Relaxed structures from a DFT study of Mn in place of Ti at the 180° domain wall on (100) in tetragonal PbTiO3

They can include metastable forms and reference structures, such as a clean host or a free molecule. Learned potentials proposed many of the starting structures, and made any amorphous part.

The defect with the wall at one place (MnO108Pb36Ti35, net moment 3 μB), relaxed in r2SCAN+rVV10:
180
Lattice="8.2658 0 0 0 7.8106 0 0.0004 0.0001 35.1343" pbc="T T T"
Pb 8.233 0.199 -0.002
O 2.033 1.868 -0.003
O 6.167 1.866 -0.002
Pb 8.237 4.104 -0.004
O 2.034 5.772 -0.003
O 6.166 5.772 -0.002
O 0.075 1.921 1.921
O 4.207 1.92 1.921
Ti 1.886 2.008 1.944
Ti 6.018 2.008 1.944
O 0.075 5.826 1.92
O 4.207 5.826 1.921
Ti 1.886 5.914 1.944
Ti 6.019 5.913 1.944
O 2.146 3.88 1.965
O 6.279 3.88 1.965
O 2.146 7.785 1.964
O 6.279 7.785 1.964
Pb 3.765 0.033 3.906
Pb 7.898 0.034 3.906
O 2.185 1.925 3.908
O 6.318 1.925 3.908
Pb 3.764 3.939 3.905
Pb 7.898 3.938 3.905
O 2.185 5.831 3.908
O 6.318 5.831 3.908
O 0.094 1.934 5.861
O 4.226 1.935 5.861
Ti 1.865 1.959 5.86
Ti 5.998 1.958 5.861
O 2.189 3.891 5.861
O 6.323 3.891 5.86
O 0.093 5.84 5.861
O 4.227 5.84 5.861
Ti 1.865 5.864 5.861
Ti 5.998 5.864 5.86
O 2.189 7.796 5.861
O 6.322 7.796 5.861
Pb 3.765 0.033 7.815
Pb 7.898 0.034 7.816
O 2.185 1.926 7.814
O 6.319 1.926 7.814
Pb 3.765 3.939 7.815
Pb 7.898 3.938 7.816
O 2.186 5.831 7.814
O 6.318 5.831 7.814
O 0.075 1.921 9.8
O 4.208 1.92 9.801
Ti 1.887 2.008 9.775
Ti 6.019 2.009 9.778
O 2.147 3.88 9.758
O 6.279 3.88 9.757
O 0.076 5.826 9.8
O 4.208 5.826 9.802
Ti 1.887 5.914 9.778
Ti 6.02 5.913 9.775
O 2.146 7.785 9.757
O 6.281 7.785 9.756
Pb 4.11 0.197 11.726
Pb 8.233 0.2 11.722
O 2.032 1.868 11.724
O 6.169 1.865 11.723
Pb 4.106 4.104 11.726
Pb 8.239 4.104 11.724
O 2.033 5.773 11.725
O 6.17 5.774 11.723
O 3.995 1.922 13.642
O 3.996 5.827 13.643
O 8.13 5.825 13.65
O 8.128 1.92 13.65
Ti 2.184 2.007 13.663
Ti 6.316 2.007 13.675
O 1.922 3.88 13.692
O 6.058 3.881 13.688
Ti 2.186 5.913 13.671
Ti 6.319 5.911 13.667
O 1.922 7.785 13.694
O 6.058 7.784 13.689
Pb 0.298 0.035 15.63
Pb 4.444 0.031 15.637
O 1.883 1.928 15.632
O 6.013 1.927 15.629
Pb 0.301 3.929 15.63
Pb 4.444 3.926 15.638
O 1.893 5.831 15.642
O 6.023 5.832 15.634
Ti 2.217 1.949 17.57
O 3.981 1.937 17.565
O 8.098 1.937 17.581
Ti 6.321 1.951 17.606
O 1.885 3.892 17.589
O 6.013 3.897 17.584
O 3.976 5.843 17.595
O 8.113 5.842 17.591
Ti 2.205 5.854 17.584
Ti 6.339 5.855 17.577
O 1.884 7.797 17.587
O 6.014 7.791 17.583
Pb 0.312 0.004 19.513
O 1.883 1.938 19.529
O 6.015 1.938 19.538
Pb 0.313 3.888 19.512
Pb 4.394 3.951 19.578
O 1.892 5.845 19.562
O 6.018 5.844 19.551
Pb 4.396 7.753 19.577
Ti 2.204 1.942 21.472
O 3.975 1.94 21.472
Ti 6.343 1.942 21.472
O 8.116 1.939 21.472
O 1.905 3.92 21.472
O 6.026 3.911 21.473
Mn 2.076 5.846 21.472
O 3.852 5.845 21.472
Ti 6.41 5.847 21.472
O 8.187 5.845 21.472
O 1.904 7.77 21.473
O 6.025 7.78 21.473
Pb 0.311 0.001 23.432
O 1.883 1.94 23.416
O 6.015 1.939 23.407
Pb 0.311 3.884 23.433
Pb 4.394 3.946 23.367
O 1.892 5.845 23.383
O 6.018 5.845 23.394
Pb 4.394 7.749 23.366
Ti 6.321 1.942 25.337
O 3.975 5.845 25.346
O 8.112 5.844 25.35
Ti 2.217 1.942 25.373
O 3.979 1.94 25.375
O 8.097 1.94 25.359
O 1.884 3.893 25.359
O 6.013 3.898 25.362
Ti 2.205 5.848 25.358
Ti 6.339 5.848 25.366
O 1.884 7.798 25.359
O 6.014 7.792 25.363
Pb 0.298 -0.001 27.315
O 1.88 1.938 27.315
O 6.011 1.939 27.318
Pb 0.298 3.894 27.315
Pb 4.443 3.894 27.307
O 1.89 5.844 27.305
O 6.02 5.843 27.313
Pb 4.443 7.81 27.307
O 3.975 1.937 29.276
O 8.109 1.937 29.269
Ti 2.205 1.95 29.276
Ti 6.337 1.95 29.265
O 1.88 3.892 29.265
O 6.016 3.893 29.27
O 3.976 5.843 29.276
O 8.109 5.842 29.27
Ti 2.208 5.856 29.268
Ti 6.339 5.855 29.273
O 1.879 7.797 29.266
O 6.016 7.796 29.269
Pb 0.305 0.027 31.222
Pb 4.439 0.03 31.222
O 1.884 1.927 31.221
O 6.017 1.926 31.223
Pb 0.305 3.935 31.222
Pb 4.439 3.933 31.222
O 1.884 5.832 31.22
O 6.021 5.832 31.222
O 3.994 1.921 33.21
O 8.128 1.921 33.209
Ti 2.183 2.007 33.188
Ti 6.317 2.008 33.184
O 1.922 3.88 33.164
O 6.056 3.88 33.166
O 3.995 5.826 33.209
O 8.128 5.826 33.21
Ti 2.184 5.913 33.185
Ti 6.317 5.912 33.187
O 1.923 7.785 33.164
O 6.056 7.785 33.166
Pb 4.106 0.199 35.13
Pb 4.104 4.104 35.13

The defect with the wall at one place (MnO108Pb36Ti35, net moment 3 μB), relaxed in r2SCAN+rVV10:
180
Lattice="8.2658 0 0 0 7.8106 0 0.0004 0.0001 35.1343" pbc="T T T"
Pb 4.109 0.199 0.011
Pb 8.229 0.196 0.016
O 2.041 1.869 0.013
O 6.169 1.865 0.012
Pb 4.1 4.103 0.012
Pb 8.236 4.104 0.015
O 2.039 5.772 0.015
O 6.168 5.775 0.012
O 0.078 1.922 1.931
O 4.211 1.921 1.94
O 0.077 5.828 1.932
O 4.209 5.825 1.94
Ti 1.889 2.007 1.953
Ti 6.023 2.008 1.965
O 2.151 3.881 1.982
O 6.281 3.882 1.977
Ti 1.887 5.914 1.961
Ti 6.02 5.911 1.957
O 2.151 7.786 1.982
O 6.28 7.785 1.978
Pb 3.775 0.036 3.919
Pb 7.895 0.031 3.927
O 2.191 1.928 3.921
O 6.326 1.928 3.917
Pb 3.772 3.93 3.919
Pb 7.895 3.927 3.927
O 2.181 5.833 3.931
O 6.317 5.832 3.923
O 0.093 1.937 5.854
Ti 1.856 1.949 5.859
O 4.241 1.938 5.871
Ti 6.018 1.952 5.895
O 2.189 3.893 5.877
O 6.326 3.898 5.873
O 0.098 5.844 5.884
O 4.226 5.843 5.88
Ti 1.868 5.855 5.874
Ti 6 5.856 5.866
O 2.19 7.798 5.877
O 6.325 7.792 5.872
Pb 3.76 0.005 7.803
O 2.19 1.94 7.818
O 6.324 1.938 7.827
Pb 3.76 3.888 7.802
O 6.322 5.845 7.84
Pb 7.945 3.952 7.868
O 2.182 5.845 7.851
Pb 7.942 7.755 7.867
O 0.098 1.94 9.761
Ti 1.869 1.943 9.761
O 4.223 1.941 9.761
Ti 5.996 1.944 9.761
O 2.17 3.921 9.761
O 6.314 3.912 9.761
O 0.222 5.844 9.761
Mn 1.997 5.847 9.761
O 4.152 5.847 9.762
Ti 5.928 5.849 9.761
O 2.169 7.771 9.761
O 6.314 7.78 9.762
Pb 3.762 0.002 11.722
O 2.19 1.941 11.705
O 6.324 1.94 11.696
Pb 3.762 3.885 11.723
Pb 7.945 3.949 11.657
O 2.18 5.846 11.672
O 6.321 5.845 11.683
Pb 7.944 7.752 11.657
O 4.242 1.941 13.648
Ti 6.017 1.944 13.627
O 2.189 3.894 13.648
O 0.098 5.846 13.635
Ti 1.868 5.849 13.647
O 4.227 5.846 13.639
O 2.189 7.799 13.648
O 0.093 1.94 13.664
Ti 1.856 1.943 13.662
O 6.325 3.899 13.652
Ti 5.999 5.849 13.656
O 6.325 7.793 13.651
Pb 3.774 0.001 15.605
Pb 7.895 0.001 15.597
O 2.192 1.939 15.605
O 6.328 1.938 15.607
Pb 3.773 3.895 15.605
Pb 7.895 3.896 15.597
O 2.183 5.845 15.594
O 6.319 5.844 15.602
O 0.098 1.938 17.566
O 4.23 1.938 17.558
Ti 1.867 1.951 17.565
Ti 6.002 1.951 17.555
O 2.193 3.893 17.555
O 6.323 3.893 17.558
O 0.097 5.843 17.566
O 4.229 5.843 17.558
Ti 1.865 5.856 17.558
Ti 6 5.856 17.562
O 2.193 7.798 17.555
O 6.322 7.797 17.559
Pb 3.768 0.028 19.513
Pb 7.9 0.03 19.512
O 2.189 1.928 19.511
O 6.321 1.928 19.512
Pb 3.768 3.936 19.512
Pb 7.9 3.933 19.512
O 2.188 5.833 19.51
O 6.317 5.832 19.512
O 0.078 1.922 21.499
O 4.21 1.922 21.499
Ti 1.889 2.007 21.478
Ti 6.021 2.007 21.473
O 2.15 3.88 21.454
O 6.282 3.881 21.456
O 0.077 5.826 21.498
O 4.21 5.826 21.498
Ti 1.888 5.913 21.475
Ti 6.021 5.912 21.476
O 2.149 7.786 21.453
O 6.281 7.785 21.454
Pb 4.107 0.198 23.424
Pb 8.235 0.198 23.422
O 2.038 1.868 23.421
O 6.171 1.866 23.422
Pb 4.101 4.103 23.421
Pb 8.235 4.103 23.419
O 2.037 5.773 23.421
O 6.171 5.774 23.421
O 3.997 1.92 25.344
O 8.131 1.921 25.344
O 3.997 5.827 25.343
O 8.131 5.827 25.344
Ti 2.186 2.008 25.368
Ti 6.32 2.009 25.367
O 1.927 3.88 25.388
O 6.059 3.88 25.388
Ti 2.186 5.914 25.367
Ti 6.319 5.913 25.368
O 1.926 7.785 25.387
O 6.059 7.785 25.388
Pb 0.308 0.033 27.33
Pb 4.441 0.034 27.33
O 1.888 1.925 27.331
O 6.021 1.925 27.331
Pb 0.308 3.939 27.33
Pb 4.441 3.938 27.329
O 1.888 5.832 27.331
O 6.02 5.831 27.331
O 3.979 1.934 29.284
O 8.113 1.934 29.284
Ti 2.208 1.958 29.284
Ti 6.341 1.959 29.285
O 1.884 3.891 29.284
O 6.016 3.891 29.284
O 3.979 5.839 29.284
O 8.112 5.839 29.284
Ti 2.208 5.864 29.285
Ti 6.341 5.864 29.284
O 1.884 7.796 29.284
O 6.017 7.796 29.284
Pb 0.308 0.033 31.239
Pb 4.441 0.034 31.239
O 1.888 1.926 31.237
O 6.021 1.926 31.237
Pb 0.308 3.939 31.239
Pb 4.441 3.938 31.238
O 1.887 5.831 31.237
O 6.021 5.83 31.237
O 3.997 1.92 33.223
O 8.131 1.921 33.225
Ti 2.186 2.007 33.2
Ti 6.32 2.009 33.203
O 1.927 3.88 33.181
O 6.059 3.88 33.181
O 3.998 5.826 33.225
O 8.13 5.826 33.226
Ti 2.186 5.914 33.202
Ti 6.319 5.913 33.2
O 1.926 7.785 33.18
O 6.059 7.784 33.179

The defect with the wall at one place (MnO108Pb36Ti35, net moment 3 μB), relaxed in r2SCAN+rVV10:
180
Lattice="8.2658 0 0 0 7.8106 0 0.0004 0.0001 35.1343" pbc="T T T"
Pb 4.104 0.199 0.005
Pb 8.235 0.2 0.006
O 2.04 1.868 0.002
O 6.173 1.868 0.002
Pb 4.103 4.105 0.005
Pb 8.237 4.105 0.005
O 2.04 5.772 0.002
O 6.173 5.773 0.002
O 0.079 1.921 1.924
O 4.211 1.921 1.924
O 0.079 5.827 1.924
O 4.212 5.827 1.924
Ti 6.023 5.914 1.95
Ti 1.89 2.009 1.95
Ti 6.022 2.009 1.95
O 2.151 3.881 1.969
O 6.283 3.881 1.969
Ti 1.889 5.914 1.95
O 2.151 7.786 1.968
O 6.284 7.786 1.967
Pb 3.767 0.033 3.914
Pb 7.9 0.034 3.913
O 2.188 1.926 3.912
O 6.321 1.926 3.912
Pb 3.767 3.94 3.914
Pb 7.9 3.938 3.913
O 2.188 5.833 3.912
O 6.32 5.833 3.912
O 0.095 1.935 5.864
O 4.227 1.935 5.864
Ti 1.867 1.959 5.866
Ti 5.998 1.959 5.867
O 2.19 3.892 5.863
O 6.325 3.892 5.863
O 0.094 5.84 5.863
O 4.229 5.84 5.866
Ti 1.865 5.864 5.868
Ti 6 5.864 5.865
O 2.19 7.797 5.865
O 6.324 7.797 5.865
Pb 3.762 0.032 7.825
Pb 7.9 0.037 7.823
O 2.184 1.928 7.817
O 6.32 1.929 7.817
Pb 3.761 3.939 7.824
Pb 7.9 3.935 7.821
O 2.183 5.83 7.819
O 6.322 5.829 7.818
O 0.075 1.924 9.805
O 4.205 1.924 9.804
Ti 1.888 2.006 9.784
Ti 6.014 2.006 9.786
O 2.149 3.881 9.764
O 6.285 3.882 9.766
O 0.076 5.824 9.812
O 4.211 5.824 9.799
Ti 1.885 5.916 9.788
Ti 6.018 5.91 9.775
O 2.146 7.786 9.755
O 6.279 7.786 9.757
Pb 4.133 0.189 11.743
Pb 8.199 0.218 11.737
O 2.03 1.874 11.727
O 6.168 1.861 11.721
Pb 4.099 4.097 11.731
Pb 8.204 4.092 11.722
O 2.051 5.778 11.736
O 6.167 5.778 11.727
O 4.003 1.922 13.629
O 8.113 1.921 13.653
Ti 2.197 2.003 13.655
Ti 6.291 2.023 13.706
O 1.928 3.882 13.697
O 6.061 3.885 13.682
O 3.994 5.825 13.665
O 8.132 5.828 13.659
Ti 2.18 5.911 13.667
Ti 6.316 5.916 13.67
O 1.928 7.788 13.699
O 6.051 7.777 13.681
Pb 0.313 0.039 15.604
O 1.885 1.931 15.625
O 6.018 1.919 15.631
Pb 0.314 3.92 15.6
O 6.019 5.835 15.647
Pb 4.365 4.011 15.693
O 1.896 5.832 15.658
Pb 4.395 7.794 15.677
Ti 2.203 1.949 17.564
O 3.975 1.939 17.559
O 8.116 1.941 17.562
Ti 6.341 1.956 17.565
O 1.905 3.92 17.565
O 6.024 3.912 17.566
O 3.851 5.834 17.553
O 8.19 5.847 17.564
Mn 2.072 5.851 17.564
Ti 6.412 5.858 17.566
O 1.905 7.769 17.566
O 6.024 7.779 17.568
Pb 0.314 0.005 19.526
O 1.883 1.941 19.508
O 6.013 1.938 19.5
Pb 0.312 3.888 19.53
Pb 4.396 3.952 19.468
O 1.894 5.846 19.476
O 6.017 5.843 19.488
Pb 4.4 7.759 19.466
Ti 6.323 1.944 21.433
O 3.976 5.845 21.44
O 8.113 5.846 21.442
Ti 2.217 1.943 21.467
O 3.98 1.94 21.468
O 8.099 1.941 21.451
O 1.885 3.895 21.451
O 6.015 3.899 21.456
Ti 2.207 5.849 21.451
Ti 6.341 5.849 21.461
O 1.885 7.799 21.451
O 6.014 7.793 21.454
O 1.883 1.941 23.408
O 6.013 1.939 23.411
Pb 0.3 3.893 23.412
Pb 4.444 3.892 23.405
O 1.892 5.846 23.398
O 6.022 5.846 23.406
Pb 0.3 7.808 23.412
Pb 4.443 7.807 23.404
Ti 2.208 1.944 25.369
O 3.977 1.941 25.365
Ti 6.34 1.944 25.359
O 8.111 1.94 25.358
O 1.883 3.894 25.36
O 6.019 3.894 25.362
Ti 2.21 5.849 25.362
O 3.978 5.846 25.365
Ti 6.341 5.849 25.366
O 8.111 5.846 25.358
O 1.883 7.799 25.359
O 6.019 7.798 25.364
O 1.885 1.939 27.317
O 6.019 1.939 27.318
Pb 0.307 3.903 27.319
Pb 4.442 3.901 27.319
O 1.885 5.845 27.316
O 6.021 5.843 27.318
Pb 0.307 7.806 27.32
Pb 4.442 7.808 27.319
O 3.978 1.938 29.277
O 8.113 1.938 29.277
Ti 2.208 1.952 29.278
Ti 6.343 1.952 29.275
O 1.885 3.893 29.27
O 6.018 3.893 29.272
O 3.979 5.843 29.276
O 8.112 5.843 29.277
Ti 2.209 5.857 29.276
Ti 6.342 5.857 29.277
O 1.884 7.798 29.27
O 6.018 7.798 29.271
Pb 0.309 0.03 31.23
Pb 4.442 0.031 31.23
O 1.889 1.927 31.226
O 6.022 1.927 31.226
Pb 0.309 3.936 31.23
Pb 4.442 3.935 31.23
O 1.89 5.832 31.226
O 6.022 5.833 31.226
O 3.999 1.921 33.213
O 8.133 1.921 33.213
Ti 2.188 2.008 33.193
Ti 6.322 2.008 33.191
O 1.928 3.88 33.168
O 6.061 3.88 33.168
O 4 5.826 33.214
O 8.132 5.826 33.213
Ti 2.189 5.913 33.192
Ti 6.321 5.913 33.192
O 1.928 7.786 33.168
O 6.061 7.786 33.169

The defect with the wall at one place (MnO108Pb36Ti35, net moment 3 μB), relaxed in r2SCAN+rVV10:
180
Lattice="8.2658 0 0 0 7.8106 0 0.0004 0.0001 35.1343" pbc="T T T"
Pb 4.106 0.201 -0.003
Pb 8.237 0.202 0
O 2.031 1.872 0.003
O 6.164 1.872 0.003
Pb 4.106 4.107 -0.002
Pb 8.237 4.107 0
O 2.031 5.777 0.003
O 6.164 5.777 0.003
O 0.073 1.925 1.926
O 4.205 1.925 1.926
Ti 1.884 2.012 1.947
Ti 6.016 2.011 1.947
O 0.072 5.83 1.926
O 4.205 5.83 1.926
Ti 1.884 5.917 1.947
Ti 6.016 5.917 1.947
O 2.143 3.884 1.97
O 6.276 3.884 1.97
O 2.143 7.789 1.971
O 6.276 7.789 1.971
Pb 3.763 0.033 3.908
Pb 7.895 0.033 3.908
O 2.183 1.932 3.913
O 6.316 1.931 3.913
Pb 3.763 3.938 3.908
Pb 7.895 3.938 3.909
O 2.182 5.836 3.913
O 6.315 5.837 3.913
O 0.092 1.942 5.861
O 4.225 1.942 5.862
Ti 1.862 1.954 5.862
Ti 5.995 1.954 5.863
O 2.186 3.897 5.869
O 6.319 3.897 5.868
O 0.091 5.847 5.862
O 4.225 5.848 5.862
Ti 1.861 5.859 5.863
Ti 5.995 5.859 5.863
O 2.186 7.802 5.867
O 6.319 7.802 5.868
Pb 7.895 0 7.818
O 2.185 1.942 7.821
O 6.319 1.944 7.821
Pb 3.763 3.906 7.817
Pb 7.894 3.903 7.818
O 2.184 5.85 7.823
O 6.317 5.848 7.822
Pb 3.762 7.808 7.817
O 0.095 1.944 9.782
Ti 1.866 1.95 9.775
O 4.223 1.944 9.775
Ti 5.992 1.948 9.777
O 2.189 3.899 9.775
O 6.319 3.897 9.777
O 0.092 5.85 9.777
O 4.226 5.849 9.783
Ti 1.86 5.854 9.777
Ti 5.996 5.856 9.777
O 2.187 7.801 9.78
O 6.32 7.803 9.775
Pb 3.758 0.004 11.729
Pb 7.894 0.021 11.723
O 2.195 1.946 11.725
O 6.314 1.938 11.727
Pb 3.763 3.918 11.726
Pb 7.888 3.899 11.72
O 2.181 5.841 11.74
O 6.317 5.848 11.732
O 0.108 1.94 13.708
O 4.192 1.938 13.697
Ti 1.921 1.98 13.694
Ti 5.97 1.961 13.701
O 2.158 3.898 13.694
O 6.319 3.892 13.671
O 0.088 5.84 13.734
O 4.215 5.845 13.714
Ti 1.889 5.876 13.701
Ti 6.006 5.883 13.687
O 2.16 7.792 13.675
O 6.312 7.799 13.677
Pb 8.1 3.934 15.505
Pb 8.16 0.127 15.55
O 2.047 1.891 15.633
O 6.254 1.933 15.615
O 6.211 5.803 15.637
Pb 3.987 4.072 15.731
O 2.109 5.846 15.662
Pb 3.914 7.791 15.732
O 3.998 1.941 17.549
O 8.232 5.852 17.547
O 8.145 1.93 17.571
Ti 2.181 1.999 17.562
Ti 6.334 1.981 17.568
O 1.98 3.916 17.567
O 6.089 3.907 17.58
O 3.882 5.835 17.567
Mn 2.06 5.866 17.571
Ti 6.426 5.888 17.555
O 1.984 7.758 17.58
O 6.088 7.779 17.566
Pb 0.323 0.026 19.506
O 1.891 1.944 19.516
O 6.027 1.932 19.507
Pb 0.307 3.904 19.534
Pb 4.415 3.968 19.466
O 1.89 5.84 19.476
O 6.039 5.846 19.495
Pb 4.412 7.78 19.456
Ti 6.331 1.948 21.437
O 3.981 5.849 21.433
O 8.123 5.846 21.446
Ti 2.211 5.856 21.449
Ti 2.225 1.949 21.463
O 3.989 1.943 21.466
O 8.107 1.948 21.451
O 1.89 3.899 21.455
O 6.025 3.902 21.459
Ti 6.35 5.857 21.454
O 1.894 7.803 21.453
O 6.024 7.797 21.466
Pb 0.307 0.001 23.406
O 1.887 1.945 23.411
O 6.018 1.946 23.414
Pb 0.306 3.897 23.408
Pb 4.45 3.898 23.4
O 6.023 5.848 23.409
O 1.9 5.851 23.399
Pb 4.448 7.809 23.4
Ti 2.211 1.947 25.366
O 3.98 1.945 25.368
Ti 6.343 1.947 25.359
O 8.113 1.945 25.361
O 1.886 3.899 25.363
O 6.021 3.899 25.368
Ti 2.213 5.853 25.36
O 3.981 5.851 25.369
Ti 6.344 5.853 25.362
O 8.114 5.851 25.359
O 1.885 7.803 25.363
O 6.021 7.803 25.366
O 1.886 1.944 27.319
O 6.02 1.943 27.321
Pb 0.308 3.905 27.314
Pb 4.442 3.903 27.314
O 1.886 5.849 27.317
O 6.023 5.85 27.32
Pb 0.308 7.808 27.314
Pb 4.442 7.809 27.314
O 3.977 1.943 29.28
O 8.111 1.943 29.279
Ti 2.207 1.955 29.276
Ti 6.341 1.955 29.273
O 1.883 3.897 29.273
O 6.017 3.897 29.275
O 3.978 5.848 29.278
O 8.111 5.848 29.279
Ti 2.208 5.86 29.274
Ti 6.341 5.86 29.274
O 1.883 7.802 29.273
O 6.017 7.802 29.276
Pb 0.306 0.033 31.225
Pb 4.439 0.033 31.224
O 1.886 1.932 31.227
O 6.018 1.933 31.228
Pb 0.306 3.939 31.225
Pb 4.439 3.938 31.224
O 1.886 5.837 31.227
O 6.019 5.837 31.228
O 3.994 1.926 33.216
O 8.127 1.926 33.215
Ti 2.183 2.012 33.19
Ti 6.317 2.012 33.189
O 1.922 3.885 33.171
O 6.055 3.885 33.172
O 3.994 5.832 33.216
O 8.127 5.832 33.215
Ti 2.183 5.917 33.19
Ti 6.316 5.917 33.189
O 1.922 7.79 33.171
O 6.055 7.791 33.172

The defect with the wall at one place (MnO108Pb36Ti35, net moment 3 μB), relaxed in r2SCAN+rVV10:
180
Lattice="8.2658 0 0 0 7.8106 0 0.0004 0.0001 35.1343" pbc="T T T"
Pb 4.105 0.202 0.003
Pb 8.236 0.202 0.003
O 2.041 1.872 0.001
O 6.173 1.871 0.001
Pb 4.104 4.107 0.003
Pb 8.237 4.107 0.003
O 2.041 5.777 0.001
O 6.173 5.777 0.001
O 0.079 1.925 1.923
O 4.212 1.925 1.924
Ti 1.89 2.011 1.947
Ti 6.023 2.011 1.948
O 0.079 5.831 1.923
O 4.212 5.83 1.924
Ti 1.89 5.916 1.948
Ti 6.023 5.916 1.948
O 2.151 3.884 1.968
O 6.284 3.884 1.968
O 2.151 7.79 1.968
O 6.284 7.79 1.968
Pb 3.768 0.033 3.912
Pb 7.9 0.033 3.912
O 2.188 1.932 3.912
O 6.321 1.931 3.911
Pb 3.768 3.938 3.912
Pb 7.9 3.937 3.912
O 2.187 5.837 3.912
O 6.321 5.837 3.911
O 0.097 1.942 5.86
O 4.229 1.942 5.86
Ti 1.867 1.954 5.862
Ti 5.999 1.955 5.864
O 2.191 3.897 5.867
O 6.323 3.897 5.865
O 0.096 5.847 5.861
O 4.229 5.847 5.859
Ti 1.866 5.86 5.864
Ti 5.999 5.86 5.863
O 2.191 7.802 5.866
O 6.323 7.802 5.864
O 2.189 1.943 7.82
O 6.321 1.942 7.818
Pb 3.767 3.905 7.822
Pb 7.898 3.904 7.822
O 2.189 5.849 7.822
O 6.318 5.848 7.819
Pb 3.767 7.809 7.822
Pb 7.898 7.81 7.822
O 0.096 1.944 9.771
Ti 1.864 1.948 9.771
O 4.228 1.944 9.778
Ti 5.998 1.948 9.779
O 2.189 3.898 9.776
O 6.32 3.898 9.772
O 0.095 5.849 9.771
O 4.227 5.85 9.781
Ti 1.862 5.853 9.777
Ti 5.997 5.853 9.775
O 2.19 7.802 9.777
O 6.32 7.802 9.773
Pb 3.769 0.003 11.73
Pb 7.893 0.001 11.736
O 2.188 1.944 11.729
O 6.324 1.944 11.725
Pb 3.77 3.899 11.728
Pb 7.892 3.901 11.736
O 2.176 5.849 11.74
O 6.318 5.846 11.73
O 0.087 1.942 13.673
Ti 1.851 1.949 13.674
O 4.235 1.947 13.688
Ti 6.011 1.95 13.701
O 2.186 3.898 13.685
O 6.317 3.901 13.681
O 0.095 5.848 13.706
O 4.219 5.845 13.693
Ti 1.865 5.857 13.688
Ti 5.992 5.859 13.684
O 2.183 7.802 13.685
O 6.318 7.796 13.674
Pb 3.752 0.028 15.631
O 2.185 1.94 15.624
O 6.316 1.93 15.632
Pb 3.77 3.907 15.601
O 6.303 5.845 15.644
Pb 7.927 3.97 15.67
O 2.187 5.84 15.663
Pb 7.929 7.783 15.68
O 0.079 1.938 17.592
O 4.197 1.929 17.569
Ti 1.896 2.006 17.575
Ti 6.008 1.981 17.571
O 2.095 3.914 17.571
O 6.255 3.907 17.558
O 0.195 5.836 17.574
Mn 2.017 5.869 17.569
O 4.111 5.851 17.593
Ti 5.917 5.889 17.582
O 2.097 7.754 17.562
O 6.256 7.778 17.573
Pb 0.081 4.081 19.407
Pb 0.156 7.801 19.4
O 2.034 1.887 19.505
O 6.092 1.933 19.523
O 1.972 5.843 19.477
O 6.135 5.799 19.501
Pb 4.167 0.133 19.581
Pb 4.24 3.94 19.635
O 3.969 1.938 21.431
O 8.151 1.937 21.442
Ti 2.155 1.983 21.444
Ti 6.372 1.962 21.436
O 1.92 3.896 21.447
O 3.989 5.838 21.405
O 8.128 5.843 21.425
Ti 2.187 5.879 21.436
O 6.023 3.891 21.468
Ti 6.336 5.886 21.451
O 1.918 7.791 21.464
O 6.033 7.799 21.463
Pb 0.317 0.008 23.407
Pb 4.447 0.025 23.413
O 1.881 1.942 23.414
O 6.027 1.937 23.412
Pb 0.313 3.922 23.411
Pb 4.455 3.903 23.416
O 1.895 5.84 23.399
O 6.025 5.845 23.407
O 3.98 1.942 25.358
O 8.119 1.942 25.364
Ti 2.209 1.952 25.363
Ti 6.35 1.95 25.36
O 1.887 3.898 25.363
O 6.023 3.896 25.363
O 3.984 5.848 25.362
O 8.115 5.847 25.356
Ti 2.216 5.856 25.36
Ti 6.345 5.858 25.361
O 1.889 7.8 25.36
O 6.021 7.802 25.364
Pb 0.313 0.001 27.319
Pb 4.445 0.004 27.319
O 1.89 1.941 27.318
O 6.021 1.942 27.318
Pb 0.312 3.909 27.319
Pb 4.446 3.907 27.319
O 1.89 5.848 27.316
O 6.024 5.846 27.317
O 3.982 1.941 29.278
O 8.116 1.941 29.277
Ti 2.212 1.955 29.275
Ti 6.345 1.955 29.274
O 1.888 3.896 29.27
O 6.021 3.896 29.271
O 3.983 5.846 29.276
O 8.115 5.847 29.277
Ti 2.213 5.861 29.275
Ti 6.345 5.861 29.275
O 1.888 7.801 29.271
O 6.021 7.801 29.271
Pb 0.311 0.033 31.228
Pb 4.444 0.034 31.228
O 1.891 1.931 31.226
O 6.024 1.931 31.226
Pb 0.311 3.939 31.228
Pb 4.444 3.938 31.228
O 1.892 5.836 31.225
O 6.024 5.836 31.226
O 4.001 1.925 33.213
O 8.134 1.925 33.213
Ti 2.189 2.012 33.19
Ti 6.323 2.012 33.19
O 1.929 3.884 33.169
O 6.062 3.884 33.169
O 4.001 5.83 33.213
O 8.134 5.83 33.213
Ti 2.19 5.917 33.191
Ti 6.323 5.917 33.19
O 1.929 7.789 33.168
O 6.062 7.789 33.169
